Relaxed structures: Fm-3m NbN(100) on Cc Cu2GeSe3(010)

9 cells of NbN(100) on 2 of Cu2GeSe3(010), with [01-3] along [001]; the film is strained by +2.2% and −2.8% in the plane and +0.4% along its normal. The learned potential PET-MAD placed the film on the substrate, for up to three pairs of terminations. DFT then relaxed up to 6 Å on each side of the interface, with the rest of the substrate held and the rest of the film rigid, and the same atoms of each slab alone.

The interface (32 Cu, 16 Ge, 54 N, 54 Nb and 48 Se atoms), relaxed in r2SCAN+rVV10:
204
Lattice="2.2289 6.4211 0 -11.28 6.4211 0 0 0 50.4" pbc="T T F"
Se -6.938 7.263 7.424
Se -0.183 7.263 7.424
Se -4.689 3.983 7.519
Se -9.214 10.404 7.519
Ge -2.702 3.005 8.189
Ge -7.227 9.426 8.189
Cu -5.035 6.187 8.316
Cu 1.72 6.187 8.316
Cu -7.879 6.539 9.518
Cu -1.125 6.539 9.518
Cu -5.719 3.293 9.595
Cu 1.035 3.294 9.595
Se -1.231 4.112 9.627
Se -5.756 10.533 9.627
Se -10.2 7.295 9.663
Se -3.446 7.295 9.663
Ge -0.108 0.155 11.564
Cu -2.285 3.204 11.59
Se -4.568 4.075 11.588
Ge -4.633 6.576 11.564
Se -6.908 7.237 11.604
Se -0.153 7.237 11.604
Cu -6.81 9.626 11.59
Se -9.094 10.496 11.588
Ge -5.77 3.352 13.618
Ge 0.985 3.352 13.618
Se -1.282 4.036 13.592
Cu -7.916 6.421 13.601
Cu -1.162 6.421 13.601
Se -10.186 7.281 13.593
Se -3.432 7.281 13.593
Se -5.808 10.457 13.592
Se -4.586 4.075 15.535
Cu -4.613 6.455 15.507
Cu 2.142 6.455 15.507
Se -6.848 7.286 15.547
Se -0.094 7.286 15.547
Se -9.111 10.496 15.535
Cu -2.35 3.244 15.575
Cu -6.876 9.665 15.575
Cu 1.101 3.211 17.481
Se -1.169 4.07 17.489
Ge -8.033 6.562 17.465
Ge -1.278 6.562 17.465
Se -10.299 7.247 17.491
Se -3.545 7.247 17.491
Cu -3.425 9.632 17.481
Se -5.695 10.492 17.489
Ge -2.393 3.352 19.509
Se -4.659 4.036 19.483
Cu -4.539 6.421 19.493
Cu 2.215 6.421 19.493
Se -6.809 7.281 19.485
Se -0.055 7.281 19.485
Ge -6.918 9.773 19.509
Se -9.185 10.457 19.483
Se -1.208 4.075 21.427
Cu -7.99 6.455 21.399
Cu -1.236 6.455 21.399
Se -10.226 7.286 21.439
Se -3.471 7.286 21.439
Se -5.734 10.496 21.427
Cu 1.027 3.244 21.466
Cu -3.498 9.665 21.466
Ge -0.13 0.141 23.356
Cu -2.276 3.211 23.373
Se -4.546 4.07 23.381
Ge -4.655 6.562 23.356
Se -6.922 7.247 23.382
Se -0.168 7.247 23.382
Cu -6.802 9.632 23.373
Se -9.072 10.492 23.381
Cu -7.937 6.338 25.324
Se -10.144 7.313 25.335
Ge 0.943 3.393 25.374
Se -1.309 4.122 25.365
Cu -1.194 6.486 25.391
Se -3.472 7.221 25.424
Se -5.795 10.387 25.368
Ge -5.743 3.311 25.468
Se 0.008 7.526 27.145
Cu -0.09 0.092 27.228
Cu -6.934 9.435 27.2
Se -9.03 10.535 27.209
Se -6.897 7.081 27.312
Cu -4.632 6.297 27.363
Cu -2.259 3.48 27.524
Se -4.682 3.913 27.543
Cu 0.955 3.037 28.877
Cu -4.109 9.217 29.111
Se -0.845 4.503 29.233
Se -3.303 7.008 29.239
Ge -7.889 6.288 29.336
Ge -0.82 7.089 29.309
Se -10.253 7.169 29.31
Se -6.197 10.302 29.275
N -2.744 4.064 31.709
N -5.077 6.17 31.671
N -7.3 8.361 31.735
N -9.471 10.538 31.708
N -0.558 1.907 31.798
Nb -0.527 4.059 31.832
Nb -2.73 1.899 31.942
Nb -2.977 6.186 31.89
Nb 1.984 6.223 31.941
Nb -7.144 6.34 31.944
Nb -9.673 8.407 31.901
Nb -7.1 10.385 31.918
Nb -4.91 4.04 32.035
N -7.173 4.1 32.028
N -9.369 6.191 31.992
N -0.536 6.177 32.009
Nb -5.032 8.339 31.972
N -2.737 8.321 31.99
Nb -2.828 4.029 33.943
Nb -4.972 6.206 33.946
Nb -9.614 10.454 33.927
Nb -0.303 1.94 34.009
Nb -7.087 8.388 33.971
N -2.521 1.921 34.086
N -5.093 4.051 34.136
N -0.567 4.072 34.076
Nb -9.612 6.242 34.093
N -7.252 6.207 34.13
N -2.775 6.183 34.097
Nb -0.576 6.227 34.1
N 1.661 6.193 34.102
N -9.308 8.348 34.063
N -4.799 8.343 34.106
Nb -2.555 8.329 34.141
N -7.385 10.524 34.105
Nb -5.15 10.46 34.141
N -0.61 1.922 36.244
N -2.574 4.07 36.215
N -4.809 6.194 36.208
N -7.386 8.363 36.228
N -9.381 10.486 36.216
Nb -2.856 1.942 36.263
N -7.094 4.072 36.313
Nb -0.331 4.052 36.324
N -9.296 6.215 36.279
Nb -2.555 6.205 36.334
N -0.301 6.227 36.303
Nb 1.953 6.221 36.318
Nb -9.626 8.339 36.289
Nb -5.152 8.314 36.302
N -2.907 8.339 36.317
Nb -7.134 10.493 36.309
Nb -4.794 4.042 36.356
Nb -7.027 6.262 36.365
N -2.821 1.938 38.467
Nb -0.569 1.939 38.467
N -5.08 4.078 38.467
Nb -2.828 4.079 38.467
N -0.577 4.078 38.467
Nb -9.59 6.22 38.467
N -7.339 6.219 38.467
Nb -5.087 6.22 38.467
N -2.836 6.219 38.467
Nb -0.584 6.22 38.467
N 1.667 6.219 38.467
N -9.598 8.359 38.467
Nb -7.346 8.36 38.467
N -5.095 8.359 38.467
Nb -2.843 8.36 38.467
Nb -9.605 10.501 38.467
N -7.354 10.499 38.467
Nb -5.102 10.501 38.467
N -0.557 1.94 40.632
N -2.816 4.08 40.632
N -9.578 6.22 40.632
N -5.075 6.22 40.632
N -0.572 6.22 40.632
N -7.334 8.361 40.632
N -2.831 8.361 40.632
N -9.593 10.501 40.632
N -5.09 10.501 40.632
Nb -2.808 1.941 40.829
Nb -5.067 4.082 40.829
Nb -0.564 4.082 40.829
Nb -7.326 6.222 40.829
Nb -2.823 6.222 40.829
Nb 1.68 6.222 40.829
Nb -9.585 8.362 40.829
Nb -5.082 8.362 40.829
Nb -7.341 10.503 40.829
Nb -0.56 1.942 42.749
Nb -2.819 4.082 42.749
Nb -9.581 6.223 42.749
Nb -5.078 6.223 42.749
Nb -0.575 6.223 42.749
Nb -7.337 8.363 42.749
Nb -2.834 8.363 42.749
Nb -9.596 10.503 42.749
Nb -5.093 10.503 42.749
N -2.811 1.942 43.031
N -5.07 4.082 43.031
N -0.567 4.082 43.031
N -7.329 6.222 43.031
N -2.826 6.222 43.031
N 1.677 6.222 43.031
N -9.588 8.363 43.031
N -5.085 8.363 43.031
N -7.344 10.503 43.031

The strained slab of Fm-3m NbN(100) alone (54 N and 54 Nb atoms), relaxed in r2SCAN+rVV10:
108
Lattice="2.2289 6.4211 0 -11.28 6.4211 0 0 0 25.6" pbc="T T F"
N -7.115 4.098 7.104
N -2.611 4.097 7.103
N -9.372 6.266 7.102
N -4.87 6.266 7.1
N -0.368 6.266 7.103
N -9.389 10.519 7.102
N -0.421 1.971 7.159
N -7.199 8.392 7.157
N -2.696 8.392 7.158
Nb -2.702 1.969 7.434
Nb -4.84 4.131 7.437
Nb -0.336 4.13 7.437
Nb -7.095 6.232 7.437
Nb -2.596 6.231 7.437
Nb 1.91 6.232 7.437
Nb -9.477 8.39 7.434
Nb -4.975 8.39 7.434
Nb -7.116 10.552 7.437
Nb -0.272 1.975 9.441
Nb -2.8 4.107 9.412
Nb -9.559 6.255 9.406
Nb -5.056 6.254 9.405
Nb -0.554 6.255 9.407
Nb -7.049 8.396 9.439
Nb -2.546 8.395 9.44
Nb -9.578 10.528 9.412
Nb -5.075 10.528 9.412
N -2.498 1.97 9.491
N -5.068 4.104 9.526
N -0.565 4.104 9.526
N -7.324 6.261 9.525
N -2.822 6.26 9.525
N 1.681 6.26 9.525
N -9.276 8.391 9.491
N -4.773 8.391 9.491
N -7.343 10.525 9.526
N -0.59 1.976 11.645
N -7.069 4.123 11.632
N -2.566 4.123 11.631
N -9.322 6.245 11.626
N -4.819 6.245 11.626
N -0.316 6.245 11.626
N -7.366 8.397 11.644
N -2.864 8.397 11.644
N -9.343 10.544 11.631
Nb -2.835 1.97 11.717
Nb -9.612 8.391 11.717
Nb -5.109 8.391 11.717
Nb -4.794 4.086 11.758
Nb -0.291 4.087 11.758
Nb -7.046 6.291 11.752
Nb -2.544 6.291 11.752
Nb 1.96 6.29 11.752
Nb -7.068 10.508 11.758
N -2.795 1.973 13.871
Nb -0.543 1.974 13.87
N -5.054 4.113 13.871
Nb -2.802 4.114 13.87
N -0.551 4.113 13.871
Nb -9.564 6.255 13.87
N -7.313 6.254 13.871
Nb -5.061 6.255 13.87
N -2.81 6.254 13.871
Nb -0.558 6.255 13.87
N 1.693 6.254 13.871
N -9.572 8.394 13.871
Nb -7.32 8.395 13.87
N -5.069 8.394 13.871
Nb -2.817 8.395 13.87
Nb -9.579 10.536 13.87
N -7.328 10.534 13.871
Nb -5.076 10.536 13.87
N -0.531 1.974 16.035
N -2.79 4.115 16.035
N -9.552 6.255 16.035
N -5.049 6.255 16.035
N -0.546 6.255 16.035
N -7.308 8.396 16.035
N -2.805 8.396 16.035
N -9.567 10.536 16.035
N -5.064 10.536 16.035
Nb -2.782 1.976 16.233
Nb -5.041 4.117 16.233
Nb -0.538 4.117 16.233
Nb -7.3 6.257 16.233
Nb -2.797 6.257 16.233
Nb 1.706 6.257 16.233
Nb -9.559 8.397 16.233
Nb -5.056 8.397 16.233
Nb -7.315 10.538 16.233
Nb -0.534 1.977 18.152
Nb -2.793 4.117 18.152
Nb -9.555 6.258 18.152
Nb -5.052 6.258 18.152
Nb -0.549 6.258 18.152
Nb -7.311 8.398 18.152
Nb -2.808 8.398 18.152
Nb -9.57 10.538 18.152
Nb -5.067 10.538 18.152
N -2.785 1.977 18.434
N -5.044 4.117 18.434
N -0.541 4.117 18.434
N -7.303 6.257 18.434
N -2.8 6.257 18.434
N 1.703 6.257 18.434
N -9.562 8.398 18.434
N -5.059 8.398 18.434
N -7.318 10.538 18.434
